Relaxed structures: Fm-3m NaF(100) on C2/c BiVO4(010)

5 cells of NaF(100) on 2 of BiVO4(010), with [031] along [100]; the film is strained by +0.7% and +0.5% in the plane and +0.0% along its normal. The learned potential PET-MAD placed the film on the substrate, for up to three pairs of terminations. DFT then relaxed up to 6 Å on each side of the interface, with the rest of the substrate held and the rest of the film rigid, and the same atoms of each slab alone.

The interface (16 Bi, 40 F, 40 Na, 64 O and 16 V atoms), relaxed in r2SCAN+rVV10:
176
Lattice="-5.1087 5.1177 0 -5.112 -5.1177 0 0 0 53.76" pbc="T T F"
O -4.595 -1.139 6.707
O -8.204 1.145 6.703
O -3.094 1.145 6.703
O -4.593 3.979 6.707
V -8.945 0.001 7.645
V -3.835 0.001 7.645
Bi -6.381 -2.555 7.678
Bi -6.38 2.562 7.678
O -7.616 -0.827 8.531
O -2.506 -0.827 8.531
O -5.147 -4.286 8.55
O -5.145 0.831 8.55
O -5.132 -1.796 9.483
O -7.636 1.801 9.49
O -2.525 1.801 9.49
O -5.131 3.321 9.483
V -3.833 -2.56 10.386
Bi -6.386 -0.001 10.388
Bi -1.275 -0.001 10.388
V -3.831 2.557 10.386
O -4.519 -3.791 11.331
O -8.263 -1.323 11.326
O -3.153 -1.323 11.326
O -4.517 1.327 11.331
O -5.676 -1.288 12.433
O -7.1 1.288 12.433
O -1.99 1.288 12.433
O -5.674 3.829 12.433
V -6.389 -2.559 13.355
Bi -8.943 0 13.35
Bi -3.833 0 13.35
V -6.387 2.559 13.355
O -5.112 -3.282 14.271
O -7.666 -1.835 14.271
O -2.555 -1.835 14.271
O -5.11 1.835 14.271
O -5.111 -0.724 15.31
O -7.665 0.723 15.31
O -2.555 0.723 15.31
O -5.109 4.394 15.31
Bi -3.834 -2.559 16.231
V -6.388 0 16.226
V -1.278 0 16.226
Bi -3.832 2.559 16.231
O -5.676 -3.847 17.148
O -7.101 -1.271 17.148
O -1.991 -1.271 17.148
O -5.675 1.271 17.148
O -4.546 -1.271 18.216
O -8.23 1.271 18.216
O -3.12 1.271 18.216
O -4.544 3.847 18.216
Bi -6.389 -2.559 19.132
V -8.943 0 19.137
V -3.833 0 19.137
Bi -6.387 2.559 19.132
O -5.112 -4.394 20.053
O -7.666 -0.724 20.053
O -2.556 -0.723 20.053
O -5.11 0.723 20.053
O -5.111 -1.835 21.092
O -7.665 1.835 21.092
O -2.555 1.835 21.092
O -5.109 3.282 21.092
V -3.834 -2.559 22.008
Bi -6.388 0 22.013
Bi -1.278 0 22.013
V -3.832 2.559 22.008
O -4.547 -3.829 22.93
O -8.231 -1.288 22.93
O -3.12 -1.288 22.93
O -4.545 1.288 22.93
O -5.678 -1.31 23.983
O -7.118 1.263 24.026
O -1.974 1.335 23.971
O -5.725 3.788 24.073
V -6.365 -2.546 24.915
Bi -8.905 -0.025 24.927
Bi -3.763 0.06 24.971
V -6.403 2.513 24.974
O -5.054 -3.303 25.797
O -7.608 -1.775 25.841
O -2.575 -1.822 25.907
O -5.102 1.831 25.855
O -2.485 0.773 26.741
O -4.947 -0.744 26.837
O -7.602 0.85 26.779
O -4.99 4.345 27.179
Bi -3.851 -2.576 27.615
V -6.215 0.193 27.666
V -1.428 -0.093 27.824
Bi -3.678 2.743 27.938
O -2.371 -1.265 28.646
O -5.506 1.414 28.589
O -6.893 -0.936 28.676
O -6.112 -4.06 28.908
F -3.791 3.243 30.167
Na -9.749 0.4 30.942
Na -5.692 2.278 30.91
Na -6.467 -0.639 30.953
F -7.705 1.294 31.001
Na -2.359 1.266 31.002
Na -3.431 -1.664 31.095
F -4.436 0.355 31.115
F -5.506 -2.631 31.166
F -1.388 -0.752 31.245
F -6.623 -0.701 33.287
F -9.618 0.299 33.322
Na -4.523 0.318 33.336
Na -7.604 1.353 33.307
F -2.482 1.394 33.322
F -5.534 2.354 33.314
Na -5.531 -2.735 33.36
F -3.49 -1.719 33.391
Na -1.45 -0.699 33.404
Na -3.53 3.388 33.4
F -5.556 -2.744 35.633
Na -3.504 -1.725 35.645
Na -6.575 -0.697 35.616
F -1.454 -0.695 35.648
Na -9.632 0.332 35.631
F -4.53 0.323 35.625
F -7.592 1.344 35.622
Na -2.486 1.348 35.631
Na -5.557 2.362 35.627
F -3.511 3.394 35.639
Na -5.552 -2.747 37.917
F -3.507 -1.723 37.917
F -6.573 -0.7 37.917
Na -1.463 -0.7 37.917
F -9.639 0.324 37.917
Na -4.529 0.324 37.917
Na -7.595 1.347 37.917
F -2.484 1.347 37.917
F -5.55 2.371 37.917
Na -3.506 3.394 37.917
F -5.552 -2.747 40.191
Na -3.507 -1.723 40.191
Na -6.573 -0.7 40.191
F -1.463 -0.7 40.191
Na -9.639 0.324 40.191
F -4.529 0.324 40.191
F -7.595 1.347 40.191
Na -2.484 1.347 40.191
Na -5.55 2.371 40.191
F -3.506 3.394 40.191
Na -5.552 -2.747 42.465
F -3.507 -1.723 42.465
F -6.573 -0.7 42.465
Na -1.463 -0.7 42.465
F -9.639 0.324 42.465
Na -4.529 0.324 42.465
Na -7.595 1.347 42.465
F -2.484 1.347 42.465
F -5.55 2.371 42.465
Na -3.506 3.394 42.465
F -5.546 -2.743 44.749
F -1.457 -0.696 44.749
F -4.522 0.327 44.749
F -7.589 1.351 44.749
F -3.499 3.398 44.749
Na -3.502 -1.72 44.755
Na -6.568 -0.697 44.755
Na -9.634 0.327 44.755
Na -2.479 1.351 44.755
Na -5.545 2.374 44.755
Na -5.552 -2.749 47.026
Na -1.464 -0.702 47.026
Na -4.529 0.322 47.026
Na -7.595 1.345 47.026
Na -3.506 3.392 47.026
F -3.507 -1.725 47.059
F -6.573 -0.701 47.059
F -9.639 0.322 47.059
F -2.484 1.346 47.059
F -5.55 2.369 47.059

The strained slab of Fm-3m NaF(100) alone (40 F and 40 Na atoms), relaxed in r2SCAN+rVV10:
80
Lattice="-5.1087 5.1177 0 -5.112 -5.1177 0 0 0 30.24" pbc="T T F"
F -5.555 -2.752 7.123
Na -3.51 -1.729 7.138
Na -6.577 -0.705 7.14
F -1.466 -0.705 7.123
Na -9.643 0.318 7.139
F -4.532 0.318 7.123
F -7.598 1.342 7.122
Na -2.488 1.343 7.14
Na -5.553 2.365 7.139
F -3.509 3.389 7.124
Na -5.557 -2.752 9.415
F -3.511 -1.728 9.419
F -6.577 -0.704 9.419
Na -1.467 -0.705 9.415
F -9.643 0.32 9.419
Na -4.533 0.317 9.415
Na -7.599 1.343 9.414
F -2.488 1.342 9.42
F -5.554 2.366 9.419
Na -3.511 3.389 9.419
F -5.555 -2.751 11.705
Na -3.511 -1.728 11.704
Na -6.577 -0.704 11.705
F -1.466 -0.704 11.705
Na -9.643 0.319 11.704
F -4.532 0.32 11.705
F -7.598 1.343 11.704
Na -2.487 1.343 11.706
Na -5.554 2.366 11.705
F -3.509 3.39 11.704
Na -5.555 -2.75 13.99
F -3.51 -1.726 13.99
F -6.576 -0.702 13.99
Na -1.466 -0.702 13.99
F -9.642 0.321 13.99
Na -4.532 0.321 13.99
Na -7.598 1.345 13.99
F -2.487 1.345 13.99
F -5.553 2.368 13.99
Na -3.509 3.392 13.99
F -5.555 -2.75 16.264
Na -3.51 -1.726 16.264
Na -6.576 -0.702 16.264
F -1.466 -0.702 16.264
Na -9.642 0.321 16.264
F -4.532 0.321 16.264
F -7.598 1.345 16.264
Na -2.487 1.345 16.264
Na -5.553 2.368 16.264
F -3.509 3.392 16.264
Na -5.555 -2.75 18.538
F -3.51 -1.726 18.538
F -6.576 -0.702 18.538
Na -1.466 -0.702 18.538
F -9.642 0.321 18.538
Na -4.532 0.321 18.538
Na -7.598 1.345 18.538
F -2.487 1.345 18.538
F -5.553 2.368 18.538
Na -3.509 3.392 18.538
F -5.548 -2.746 20.822
Na -3.505 -1.723 20.828
Na -6.571 -0.699 20.828
F -1.459 -0.699 20.822
Na -9.636 0.324 20.828
F -4.525 0.325 20.822
F -7.591 1.348 20.822
Na -2.482 1.348 20.828
Na -5.548 2.371 20.828
F -3.502 3.395 20.822
Na -5.555 -2.752 23.099
F -3.51 -1.727 23.132
F -6.576 -0.704 23.132
Na -1.466 -0.705 23.099
F -9.642 0.319 23.132
Na -4.532 0.319 23.099
Na -7.598 1.343 23.099
F -2.487 1.343 23.132
F -5.553 2.367 23.132
Na -3.509 3.39 23.099

The interface (16 Bi, 40 F, 40 Na, 64 O and 16 V atoms), relaxed in r2SCAN+rVV10:
176
Lattice="-5.1087 5.1177 0 -5.112 -5.1177 0 0 0 53.76" pbc="T T F"
O -4.989 -1.79 6.723
O -7.814 1.825 6.694
O -2.704 1.825 6.694
O -4.987 3.327 6.723
V -3.837 -2.558 7.649
V -3.836 2.559 7.649
Bi -6.379 -0.02 7.68
Bi -1.269 -0.02 7.68
O -4.661 -3.889 8.535
O -8.112 -1.245 8.546
O -3.001 -1.245 8.546
O -4.659 1.229 8.535
O -5.63 -1.258 9.492
O -7.146 1.259 9.492
O -2.035 1.259 9.492
O -5.629 3.86 9.492
V -6.392 -2.56 10.391
Bi -8.941 0.001 10.395
Bi -3.83 0.001 10.395
V -6.391 2.558 10.391
O -5.154 -3.247 11.331
O -7.625 -1.872 11.336
O -2.515 -1.872 11.336
O -5.153 1.871 11.331
O -5.111 -0.724 12.423
O -7.665 0.723 12.423
O -2.555 0.723 12.423
O -5.109 4.394 12.423
Bi -3.834 -2.559 13.344
V -6.388 0 13.339
V -1.278 0 13.339
Bi -3.832 2.559 13.344
O -5.676 -3.847 14.261
O -7.101 -1.271 14.261
O -1.991 -1.271 14.261
O -5.675 1.271 14.261
O -4.546 -1.271 15.329
O -8.23 1.271 15.329
O -3.12 1.271 15.329
O -4.544 3.847 15.329
Bi -6.389 -2.559 16.246
Bi -6.387 2.559 16.246
V -8.943 0 16.251
V -3.833 0 16.251
O -5.112 -4.394 17.167
O -7.666 -0.724 17.167
O -2.556 -0.723 17.167
O -5.11 0.723 17.167
O -5.111 -1.835 18.205
O -7.665 1.835 18.205
O -2.555 1.835 18.205
O -5.109 3.282 18.205
V -3.834 -2.559 19.121
Bi -6.388 0 19.126
Bi -1.278 0 19.126
V -3.832 2.559 19.121
O -4.547 -3.829 20.043
O -8.231 -1.288 20.043
O -3.12 -1.288 20.043
O -4.545 1.288 20.043
O -5.676 -1.288 21.111
O -7.1 1.288 21.111
O -1.99 1.288 21.111
O -5.674 3.829 21.111
V -6.389 -2.559 22.033
Bi -8.943 0 22.028
Bi -3.833 0 22.028
V -6.387 2.559 22.033
O -5.112 -3.282 22.949
O -7.666 -1.835 22.949
O -2.555 -1.835 22.949
O -5.11 1.835 22.949
O -5.09 -0.736 24.031
O -2.525 0.718 23.979
O -5.16 4.415 23.971
O -7.62 0.666 24.074
Bi -3.807 -2.519 24.93
V -1.289 0.027 24.913
V -6.344 -0.016 24.976
Bi -3.89 2.63 24.975
O -5.649 -3.783 25.799
O -2.058 -1.211 25.839
O -7.119 -1.296 25.91
O -5.667 1.282 25.86
O -4.598 3.91 26.749
O -4.679 -1.21 26.802
O -3.091 1.445 26.842
O -8.171 1.396 27.203
Bi -6.369 -2.581 27.622
V -4.031 0.185 27.68
V -8.847 -0.155 27.837
Bi -6.57 2.719 27.952
O -5.253 0.908 28.599
O -7.675 -1.104 28.657
O -2.903 -0.478 28.696
O -4.895 -4.853 28.919
F -7.061 2.634 30.178
Na -6.084 0.748 30.931
Na -4.208 -3.305 30.954
F -5.101 -1.261 31.022
Na -3.175 -0.015 30.966
Na -5.077 4.09 31.009
Na -7.263 -2.095 31.097
F -4.17 2.013 31.124
F -1.184 0.949 31.17
F -8.171 -0.052 31.25
F -4.109 -3.173 33.332
Na -5.162 -1.156 33.32
F -3.11 -0.171 33.298
F -6.162 0.918 33.326
Na -4.128 1.932 33.346
F -5.203 3.975 33.33
F -7.207 -2.151 33.399
Na -8.224 -0.11 33.411
Na -1.079 0.924 33.366
Na -7.194 2.925 33.41
Na -4.142 -3.183 35.641
F -5.152 -1.14 35.632
Na -3.114 -0.12 35.626
Na -6.169 0.898 35.637
F -1.069 0.901 35.641
F -4.132 1.927 35.635
F -7.198 2.947 35.65
Na -5.155 3.974 35.639
Na -7.199 -2.163 35.654
F -8.226 -0.11 35.657
F -4.134 -3.188 37.927
F -7.2 -2.165 37.927
Na -5.155 -1.141 37.927
Na -8.221 -0.118 37.927
F -3.111 -0.118 37.927
F -6.177 0.906 37.927
Na -1.066 0.906 37.927
Na -4.132 1.929 37.927
Na -7.198 2.953 37.927
F -5.154 3.976 37.927
Na -4.134 -3.188 40.201
Na -7.2 -2.165 40.201
F -5.155 -1.141 40.201
F -8.221 -0.118 40.201
Na -3.111 -0.118 40.201
Na -6.177 0.906 40.201
F -1.066 0.906 40.201
F -4.132 1.929 40.201
F -7.198 2.953 40.201
Na -5.154 3.976 40.201
F -4.134 -3.188 42.474
F -7.2 -2.165 42.474
Na -5.155 -1.141 42.474
Na -8.221 -0.118 42.474
F -3.111 -0.118 42.474
F -6.177 0.906 42.474
Na -1.066 0.906 42.474
Na -4.132 1.929 42.474
Na -7.198 2.953 42.474
F -5.154 3.976 42.474
Na -4.128 -3.185 44.764
Na -7.194 -2.162 44.764
F -5.149 -1.138 44.759
F -8.215 -0.114 44.759
Na -3.105 -0.114 44.764
Na -6.171 0.909 44.764
F -1.06 0.909 44.759
F -4.126 1.933 44.759
F -7.192 2.956 44.759
Na -5.148 3.98 44.764
Na -5.156 -1.143 47.035
Na -8.222 -0.12 47.035
Na -1.067 0.904 47.035
Na -4.133 1.927 47.035
Na -7.199 2.951 47.035
F -4.134 -3.19 47.069
F -7.2 -2.166 47.069
F -3.111 -0.119 47.069
F -6.177 0.904 47.069
F -5.153 3.975 47.069
